Relaxed structures from a DFT study of Sn on Ga's site at the threading edge (a-type) dislocation in GaN (P63mc)

They can include metastable forms and reference structures, such as a clean host or a free molecule. Learned potentials proposed many of the starting structures, and made any amorphous part.

The defect in the dipole's cell (Ga339N340Sn, charge +1), relaxed in r2SCAN:
680
Lattice="27.1054 0 -0.0001 1.511 27.6512 -0.0001 0 0 10.3674" pbc="T T T"
Ga 12.814 1.775 -0.001
Ga 26.255 1.761 0
Ga 2.559 1.939 -0.001
Ga 9.423 1.95 -0.001
Ga 4.123 4.739 -0.001
Ga 7.865 4.755 0
Ga 17.973 9.805 0
Ga 21.075 9.772 0
Ga 14.909 9.942 -0.001
Ga 24.167 9.851 0
Ga 19.518 12.539 0.002
Ga 22.581 12.563 0.002
Ga 16.494 12.688 0.001
Ga 25.589 12.766 -0.001
Ga 13.498 12.893 -0.001
Ga 21.039 15.249 0.001
Ga 18.05 15.412 0.001
Ga 24.019 15.465 0.001
Ga 15.075 15.657 0.002
Ga 26.98 15.768 0
Ga 12.077 15.86 0.002
Ga 2.895 15.974 0.001
Ga 9.044 16.014 0.001
Ga 5.967 16.056 0
Ga 22.417 18.108 0.002
Ga 16.727 18.402 0.006
Ga 25.329 18.476 0.007
Ga 13.695 18.6 0.005
Ga 1.271 18.683 0.004
Ga 10.619 18.745 0.004
Ga 4.376 18.796 0.002
Ga 7.504 18.815 0.002
Ga 23.217 21.129 0.003
Ga 15.563 21.28 0.002
Ga 26.505 21.333 0.002
Ga 12.331 21.446 0.002
Ga 2.656 21.489 0.001
Ga 9.113 21.541 0.001
Ga 5.891 21.558 0.001
Ga 24.567 23.923 0.006
Ga 14.128 24.081 0.001
Ga 27.958 24.105 0.003
Ga 4.2 24.245 0.001
Ga 10.801 24.229 0.001
Ga 7.504 24.286 0.001
Ga 19.348 26.5 0
Ga 15.93 26.672 0.001
Ga 26.152 26.675 0.003
Ga 2.448 26.847 0.002
Ga 12.546 26.843 0.002
Ga 5.836 26.996 0
Ga 9.173 26.995 0
N 5.212 7.798 1.949
N 6.78 7.808 1.95
N 17.976 9.814 1.945
N 21.077 9.778 1.944
N 24.17 9.86 1.943
N 14.905 9.953 1.946
N 11.877 10.145 1.944
N 27.211 10.057 1.941
N 3.035 10.379 1.921
N 8.942 10.419 1.922
N 5.988 10.652 1.897
N 19.525 12.558 1.937
N 22.573 12.581 1.936
N 16.501 12.701 1.941
N 25.58 12.779 1.938
N 13.507 12.914 1.944
N 1.434 13.07 1.935
N 10.532 13.136 1.937
N 4.437 13.296 1.927
N 7.526 13.316 1.928
N 21.037 15.288 1.921
N 18.044 15.422 1.934
N 24.019 15.477 1.933
N 15.08 15.679 1.945
N 26.972 15.785 1.941
N 12.086 15.879 1.944
N 2.884 15.992 1.939
N 9.056 16.032 1.94
N 5.968 16.071 1.939
N 19.571 18.089 1.912
N 22.481 18.135 1.917
N 16.686 18.424 1.944
N 25.362 18.498 1.942
N 13.681 18.618 1.948
N 1.283 18.697 1.945
N 4.381 18.803 1.945
N 7.508 18.822 1.946
N 10.62 18.758 1.947
N 18.556 21.08 1.896
N 23.468 21.174 1.936
N 17.46 23.918 1.947
N 19.524 1.531 1.965
N 16.192 1.586 1.966
N 22.865 1.582 1.965
N 12.815 1.749 1.964
N 26.255 1.731 1.964
N 2.562 1.913 1.967
N 9.421 1.926 1.967
N 5.995 2.089 1.974
N 17.882 4.278 1.959
N 21.166 4.265 1.959
N 24.476 4.339 1.959
N 14.586 4.37 1.96
N 0.733 4.498 1.962
N 11.241 4.536 1.963
N 4.169 4.709 1.971
N 7.818 4.727 1.972
N 19.524 7.009 1.952
N 22.734 7.031 1.952
N 16.322 7.073 1.953
N 25.957 7.147 1.952
N 13.12 7.212 1.954
N 2.094 7.364 1.95
N 9.891 7.413 1.951
N 15.482 21.296 1.956
N 26.581 21.343 1.952
N 12.309 21.448 1.955
N 2.678 21.485 1.954
N 9.111 21.538 1.954
N 5.897 21.552 1.954
N 21.113 23.686 1.951
N 24.579 23.91 1.971
N 14.124 24.067 1.964
N 27.963 24.086 1.963
N 4.2 24.226 1.961
N 10.803 24.213 1.962
N 7.506 24.27 1.961
N 19.353 26.454 1.976
N 22.732 26.477 1.97
N 15.932 26.646 1.967
N 26.149 26.644 1.967
N 2.446 26.817 1.965
N 12.551 26.817 1.965
N 5.832 26.97 1.967
N 9.179 26.97 1.967
Ga 19.912 19.886 2.5
Ga 22.145 19.956 2.506
Ga 17.851 0.686 2.593
Ga 21.206 0.695 2.593
Ga 14.464 0.842 2.594
Ga 24.595 0.834 2.594
Ga 0.894 1.005 2.594
Ga 11.079 1.009 2.594
Ga 4.309 1.174 2.591
Ga 7.678 1.176 2.591
Ga 16.217 3.443 2.591
Ga 19.522 3.387 2.591
Ga 22.837 3.433 2.591
Ga 12.878 3.594 2.591
Ga 26.191 3.571 2.592
Ga 2.486 3.755 2.596
Ga 9.496 3.772 2.595
Ga 5.995 3.97 2.596
Ga 17.908 6.125 2.591
Ga 21.136 6.11 2.591
Ga 14.685 6.218 2.591
Ga 24.377 6.181 2.59
Ga 0.531 6.336 2.589
Ga 11.447 6.38 2.589
Ga 3.819 6.535 2.59
Ga 8.173 6.555 2.591
Ga 19.52 8.848 2.593
Ga 16.4 8.915 2.594
Ga 22.651 8.869 2.593
Ga 25.759 8.983 2.594
Ga 13.322 9.056 2.594
Ga 1.701 9.19 2.594
Ga 10.289 9.247 2.595
Ga 4.61 9.555 2.587
Ga 7.377 9.571 2.587
Ga 17.978 11.644 2.594
Ga 21.058 11.605 2.593
Ga 24.133 11.69 2.593
Ga 14.942 11.795 2.593
Ga 27.152 11.898 2.59
Ga 11.943 11.995 2.591
Ga 3.007 12.199 2.589
Ga 8.971 12.24 2.59
Ga 5.987 12.407 2.589
Ga 19.511 14.369 2.592
Ga 22.577 14.393 2.592
Ga 16.495 14.529 2.593
Ga 25.582 14.608 2.59
Ga 13.518 14.759 2.592
Ga 1.438 14.899 2.591
Ga 10.525 14.966 2.591
Ga 4.445 15.098 2.592
Ga 7.505 15.119 2.592
Ga 21.042 17.075 2.579
Ga 18.051 17.23 2.592
Ga 24.013 17.29 2.59
Ga 15.118 17.517 2.595
Ga 26.939 17.617 2.593
Ga 12.107 17.713 2.593
Ga 2.861 17.813 2.593
Ga 5.95 17.89 2.592
Ga 9.048 17.854 2.593
Ga 16.939 20.227 2.603
Ga 25.092 20.307 2.592
Ga 13.839 20.445 2.591
Ga 1.122 20.517 2.59
Ga 4.308 20.628 2.59
Ga 7.501 20.649 2.59
Ga 10.683 20.585 2.591
Sn 19.212 22.923 2.56
Ga 22.98 22.93 2.609
Ga 15.712 23.112 2.598
Ga 26.34 23.158 2.591
Ga 2.57 23.312 2.59
Ga 12.416 23.278 2.591
Ga 5.865 23.385 2.591
Ga 9.138 23.372 2.591
Ga 21.068 25.607 2.597
Ga 24.493 25.744 2.597
Ga 17.577 25.762 2.598
Ga 14.193 25.904 2.595
Ga 27.896 25.917 2.594
Ga 4.171 26.065 2.592
Ga 7.505 26.113 2.591
Ga 10.831 26.055 2.592
N 17.912 6.127 4.544
N 21.129 6.114 4.544
N 14.71 6.216 4.543
N 24.35 6.184 4.542
N 0.449 6.326 4.539
N 11.533 6.364 4.54
N 3.562 6.492 4.519
N 8.437 6.511 4.52
N 19.516 8.842 4.537
N 16.403 8.905 4.537
N 22.644 8.864 4.536
N 13.34 9.04 4.536
N 25.742 8.971 4.534
N 1.662 9.169 4.529
N 10.332 9.223 4.531
N 4.538 9.54 4.499
N 7.453 9.555 4.499
N 17.968 11.63 4.533
N 21.056 11.594 4.532
N 24.14 11.675 4.531
N 14.936 11.78 4.535
N 27.157 11.884 4.531
N 11.94 11.976 4.535
N 3.003 12.194 4.521
N 8.977 12.234 4.522
N 5.988 12.372 4.509
N 19.499 14.347 4.523
N 22.588 14.37 4.522
N 16.49 14.523 4.531
N 25.589 14.599 4.529
N 13.514 14.744 4.537
N 1.443 14.891 4.53
N 10.52 14.957 4.532
N 4.452 15.083 4.526
N 7.498 15.104 4.527
N 21.038 17.012 4.496
N 18.08 17.24 4.519
N 23.989 17.291 4.518
N 15.143 17.514 4.539
N 26.92 17.612 4.536
N 12.116 17.706 4.54
N 2.855 17.807 4.536
N 9.047 17.847 4.537
N 5.947 17.885 4.536
N 20.237 19.852 4.547
N 21.807 19.872 4.547
N 24.934 20.306 4.547
N 28.177 20.521 4.548
N 4.293 20.634 4.546
N 10.7 20.588 4.547
N 7.501 20.655 4.545
N 17.848 0.696 4.559
N 21.201 0.704 4.559
N 14.471 0.852 4.557
N 24.589 0.856 4.557
N 0.89 1.032 4.558
N 11.085 1.029 4.558
N 4.314 1.206 4.562
N 7.676 1.205 4.562
N 19.521 3.397 4.552
N 22.832 3.446 4.552
N 16.218 3.453 4.552
N 12.888 3.603 4.553
N 26.18 3.588 4.552
N 2.472 3.768 4.559
N 9.512 3.781 4.56
N 5.996 4.028 4.572
N 17.128 20.248 4.553
N 13.9 20.448 4.55
N 19.216 22.935 4.643
N 22.873 22.961 4.573
N 15.778 23.127 4.563
N 26.304 23.171 4.559
N 2.558 23.331 4.554
N 12.435 23.291 4.555
N 5.862 23.4 4.552
N 9.143 23.385 4.552
N 21.041 25.58 4.57
N 17.603 25.736 4.563
N 24.476 25.759 4.563
N 14.205 25.919 4.559
N 27.887 25.941 4.558
N 4.172 26.092 4.557
N 7.505 26.134 4.556
N 10.832 26.077 4.558
Ga 4.884 7.716 5.084
Ga 7.11 7.731 5.085
Ga 16.188 1.618 5.184
Ga 19.524 1.56 5.184
Ga 22.869 1.613 5.184
Ga 12.815 1.774 5.184
Ga 26.255 1.761 5.184
Ga 2.559 1.939 5.183
Ga 9.423 1.95 5.183
Ga 5.995 2.124 5.18
Ga 17.882 4.296 5.181
Ga 21.165 4.285 5.181
Ga 14.591 4.388 5.179
Ga 24.471 4.359 5.179
Ga 0.715 4.514 5.177
Ga 11.26 4.548 5.177
Ga 4.123 4.739 5.183
Ga 7.865 4.755 5.184
Ga 19.523 7.015 5.181
Ga 22.722 7.038 5.18
Ga 16.333 7.076 5.18
Ga 25.913 7.149 5.178
Ga 13.165 7.21 5.177
Ga 1.947 7.356 5.178
Ga 10.041 7.402 5.178
Ga 17.973 9.805 5.184
Ga 21.074 9.772 5.184
Ga 14.909 9.942 5.183
Ga 24.166 9.852 5.184
Ga 27.195 10.048 5.182
Ga 11.894 10.13 5.183
Ga 3.013 10.377 5.176
Ga 8.967 10.416 5.177
Ga 5.989 10.575 5.165
Ga 19.518 12.539 5.186
Ga 22.58 12.563 5.186
Ga 16.494 12.688 5.185
Ga 25.589 12.766 5.183
Ga 13.498 12.893 5.183
Ga 1.444 13.059 5.181
Ga 10.525 13.123 5.182
Ga 4.451 13.267 5.18
Ga 7.513 13.286 5.181
Ga 21.038 15.251 5.186
Ga 18.05 15.412 5.186
Ga 24.019 15.466 5.185
Ga 15.075 15.657 5.186
Ga 26.98 15.768 5.184
Ga 12.077 15.86 5.186
Ga 2.895 15.974 5.185
Ga 9.044 16.014 5.185
Ga 5.967 16.056 5.184
Ga 19.645 18.077 5.187
Ga 22.415 18.109 5.186
Ga 16.727 18.401 5.195
Ga 25.328 18.476 5.192
Ga 13.695 18.6 5.19
Ga 1.271 18.683 5.188
Ga 10.619 18.745 5.188
Ga 4.376 18.795 5.186
Ga 7.504 18.815 5.186
Ga 18.839 21.075 5.222
Ga 23.218 21.128 5.192
Ga 15.562 21.281 5.191
Ga 26.505 21.333 5.187
Ga 12.331 21.446 5.187
Ga 2.656 21.489 5.185
Ga 9.113 21.541 5.185
Ga 5.891 21.558 5.185
Ga 21.087 23.722 5.232
Ga 17.49 23.912 5.223
Ga 24.57 23.923 5.198
Ga 14.127 24.081 5.19
Ga 27.958 24.105 5.188
Ga 4.2 24.245 5.185
Ga 10.801 24.229 5.186
Ga 7.504 24.286 5.185
Ga 19.347 26.5 5.188
Ga 22.739 26.51 5.189
Ga 15.929 26.671 5.19
Ga 26.153 26.675 5.189
Ga 2.449 26.847 5.186
Ga 12.546 26.843 5.187
Ga 5.836 26.996 5.184
Ga 9.173 26.995 5.184
N 19.523 1.532 7.149
N 16.193 1.588 7.15
N 22.862 1.579 7.149
N 12.817 1.747 7.149
N 26.254 1.73 7.148
N 17.882 4.278 7.143
N 21.166 4.265 7.142
N 24.475 4.338 7.143
N 14.586 4.371 7.144
N 0.733 4.498 7.146
N 11.242 4.535 7.147
N 19.524 7.009 7.136
N 22.734 7.032 7.136
N 16.322 7.073 7.137
N 25.957 7.147 7.136
N 13.12 7.212 7.138
N 2.094 7.363 7.134
N 9.892 7.413 7.135
N 5.212 7.798 7.133
N 6.78 7.808 7.133
N 17.976 9.815 7.129
N 21.077 9.779 7.128
N 24.17 9.86 7.127
N 14.905 9.954 7.13
N 11.877 10.145 7.127
N 27.211 10.057 7.125
N 3.035 10.379 7.105
N 8.942 10.419 7.106
N 5.988 10.652 7.081
N 19.525 12.559 7.121
N 22.572 12.582 7.12
N 16.502 12.703 7.125
N 25.58 12.778 7.122
N 13.508 12.915 7.128
N 1.434 13.07 7.119
N 10.532 13.136 7.121
N 4.437 13.296 7.111
N 7.526 13.316 7.111
N 21.036 15.291 7.105
N 18.045 15.426 7.118
N 24.02 15.475 7.116
N 15.082 15.682 7.129
N 26.972 15.785 7.124
N 12.086 15.88 7.127
N 2.884 15.992 7.122
N 9.057 16.033 7.124
N 5.968 16.071 7.122
N 19.57 18.104 7.098
N 22.485 18.129 7.097
N 16.69 18.435 7.129
N 25.363 18.499 7.126
N 13.682 18.62 7.132
N 1.284 18.697 7.128
N 4.382 18.803 7.129
N 7.509 18.822 7.13
N 10.621 18.758 7.131
N 18.584 21.151 7.14
N 23.467 21.174 7.119
N 15.486 21.298 7.138
N 26.58 21.343 7.136
N 12.312 21.448 7.139
N 2.678 21.485 7.137
N 9.112 21.538 7.138
N 5.898 21.552 7.137
N 14.132 24.064 7.149
N 27.96 24.084 7.148
N 4.2 24.225 7.145
N 10.806 24.212 7.146
N 7.507 24.27 7.145
N 2.446 26.817 7.149
N 12.553 26.815 7.15
N 2.562 1.912 7.15
N 9.422 1.926 7.151
N 5.995 2.088 7.157
N 4.169 4.709 7.154
N 7.818 4.727 7.155
N 21.04 23.646 7.191
N 17.51 23.887 7.175
N 24.567 23.905 7.158
N 19.352 26.463 7.156
N 22.721 26.467 7.157
N 15.939 26.639 7.152
N 26.146 26.641 7.152
N 5.832 26.969 7.151
N 9.18 26.969 7.151
Ga 19.919 19.921 7.682
Ga 22.145 19.949 7.684
Ga 17.851 0.683 7.776
Ga 21.2 0.685 7.775
Ga 14.468 0.835 7.776
Ga 24.593 0.831 7.777
Ga 0.893 1.005 7.778
Ga 11.081 1.008 7.778
Ga 4.309 1.174 7.775
Ga 7.679 1.175 7.775
Ga 16.217 3.443 7.775
Ga 19.522 3.387 7.775
Ga 22.835 3.43 7.775
Ga 12.879 3.592 7.775
Ga 26.19 3.57 7.775
Ga 2.486 3.755 7.779
Ga 9.497 3.772 7.779
Ga 5.995 3.969 7.78
Ga 17.908 6.125 7.775
Ga 21.136 6.11 7.775
Ga 14.684 6.218 7.774
Ga 24.376 6.181 7.774
Ga 0.531 6.336 7.773
Ga 11.447 6.379 7.773
Ga 3.819 6.534 7.774
Ga 8.173 6.555 7.775
Ga 19.52 8.848 7.777
Ga 16.4 8.916 7.778
Ga 22.651 8.87 7.777
Ga 25.759 8.983 7.777
Ga 13.322 9.057 7.778
Ga 1.701 9.189 7.778
Ga 10.29 9.247 7.778
Ga 4.61 9.555 7.771
Ga 7.377 9.571 7.77
Ga 17.978 11.645 7.778
Ga 21.058 11.606 7.776
Ga 24.132 11.69 7.776
Ga 14.942 11.796 7.777
Ga 27.152 11.898 7.774
Ga 11.943 11.996 7.775
Ga 3.007 12.199 7.773
Ga 8.971 12.24 7.773
Ga 5.987 12.407 7.772
Ga 19.511 14.372 7.776
Ga 22.576 14.395 7.775
Ga 16.496 14.532 7.776
Ga 25.583 14.607 7.774
Ga 13.52 14.761 7.776
Ga 1.438 14.899 7.774
Ga 10.526 14.967 7.775
Ga 4.446 15.098 7.776
Ga 7.505 15.119 7.776
Ga 21.039 17.083 7.762
Ga 18.054 17.238 7.774
Ga 24.015 17.288 7.773
Ga 15.122 17.523 7.778
Ga 26.939 17.618 7.777
Ga 12.109 17.714 7.777
Ga 2.862 17.813 7.777
Ga 5.951 17.89 7.776
Ga 9.048 17.854 7.776
Ga 16.967 20.251 7.774
Ga 25.088 20.31 7.775
Ga 13.847 20.448 7.774
Ga 1.121 20.518 7.773
Ga 4.308 20.628 7.774
Ga 7.501 20.649 7.774
Ga 10.685 20.586 7.774
Ga 19.162 22.915 7.784
Ga 22.933 22.93 7.781
Ga 15.744 23.115 7.774
Ga 26.331 23.157 7.774
Ga 2.568 23.312 7.774
Ga 12.423 23.278 7.774
Ga 5.865 23.385 7.774
Ga 9.14 23.372 7.774
Ga 21.039 25.567 7.773
Ga 17.596 25.735 7.776
Ga 24.484 25.739 7.778
Ga 14.199 25.901 7.777
Ga 27.893 25.916 7.777
Ga 4.171 26.065 7.776
Ga 7.505 26.113 7.775
Ga 10.832 26.054 7.776
N 17.848 0.697 9.745
N 21.201 0.705 9.742
N 14.47 0.854 9.74
N 24.589 0.857 9.74
N 0.889 1.032 9.741
N 11.085 1.029 9.742
N 4.314 1.206 9.746
N 7.676 1.205 9.746
N 19.521 3.398 9.736
N 22.832 3.447 9.735
N 16.218 3.454 9.736
N 12.888 3.604 9.736
N 26.18 3.588 9.736
N 2.472 3.768 9.743
N 9.512 3.781 9.744
N 17.912 6.127 9.728
N 21.129 6.115 9.728
N 14.71 6.216 9.727
N 24.35 6.184 9.726
N 0.449 6.326 9.723
N 11.533 6.365 9.723
N 3.562 6.492 9.703
N 8.437 6.511 9.704
N 19.516 8.842 9.721
N 16.403 8.905 9.721
N 22.644 8.864 9.72
N 13.34 9.04 9.719
N 25.742 8.971 9.717
N 1.662 9.169 9.713
N 10.332 9.223 9.715
N 4.538 9.54 9.682
N 7.453 9.555 9.683
N 17.968 11.63 9.716
N 21.056 11.594 9.715
N 24.141 11.674 9.714
N 14.936 11.78 9.718
N 27.157 11.883 9.715
N 11.94 11.976 9.718
N 3.003 12.194 9.704
N 8.977 12.234 9.705
N 5.988 12.372 9.693
N 19.499 14.347 9.707
N 22.589 14.369 9.706
N 16.49 14.523 9.715
N 25.59 14.599 9.713
N 13.513 14.743 9.72
N 1.443 14.891 9.713
N 10.52 14.957 9.716
N 4.452 15.083 9.71
N 7.498 15.104 9.71
N 21.042 17.009 9.679
N 18.08 17.24 9.703
N 23.99 17.29 9.703
N 15.143 17.513 9.723
N 26.92 17.612 9.719
N 12.116 17.706 9.724
N 2.855 17.807 9.72
N 9.047 17.847 9.721
N 5.947 17.885 9.72
N 20.247 19.844 9.73
N 21.813 19.87 9.734
N 17.119 20.242 9.728
N 24.934 20.307 9.732
N 13.9 20.448 9.735
N 28.177 20.522 9.732
N 4.293 20.634 9.729
N 10.7 20.588 9.731
N 7.501 20.655 9.729
N 22.874 22.959 9.749
N 15.772 23.124 9.743
N 26.303 23.172 9.742
N 2.557 23.331 9.737
N 12.435 23.292 9.739
N 5.862 23.4 9.735
N 9.143 23.386 9.736
N 21.04 25.591 9.749
N 17.603 25.749 9.744
N 24.475 25.76 9.746
N 14.206 25.919 9.743
N 27.887 25.942 9.742
N 4.172 26.092 9.741
N 7.505 26.134 9.74
N 10.832 26.077 9.742
N 5.996 4.028 9.756
N 19.209 22.935 9.778
Ga 4.884 7.716 10.267
Ga 7.11 7.731 10.268
Ga 5.989 10.575 10.348
Ga 18.836 21.077 10.32
Ga 21.078 23.715 10.319
Ga 17.497 23.908 10.331
Ga 16.187 1.618 10.366
Ga 19.525 1.56 10.366
Ga 22.869 1.613 10.366
Ga 5.995 2.124 10.364
Ga 17.882 4.296 10.364
Ga 21.165 4.285 10.364
Ga 14.591 4.388 10.363
Ga 24.471 4.359 10.363
Ga 0.715 4.514 10.36
Ga 11.26 4.548 10.36
Ga 19.523 7.015 10.365
Ga 22.722 7.038 10.364
Ga 16.333 7.076 10.364
Ga 25.913 7.149 10.361
Ga 13.165 7.211 10.361
Ga 1.947 7.356 10.361
Ga 10.041 7.402 10.361
Ga 27.195 10.048 10.366
Ga 11.893 10.13 10.366
Ga 3.013 10.377 10.36
Ga 8.967 10.416 10.36
Ga 1.444 13.059 10.364
Ga 10.525 13.123 10.366
Ga 4.451 13.267 10.364
Ga 7.513 13.286 10.364
Ga 19.648 18.075 10.365
Ga 22.737 26.511 10.364
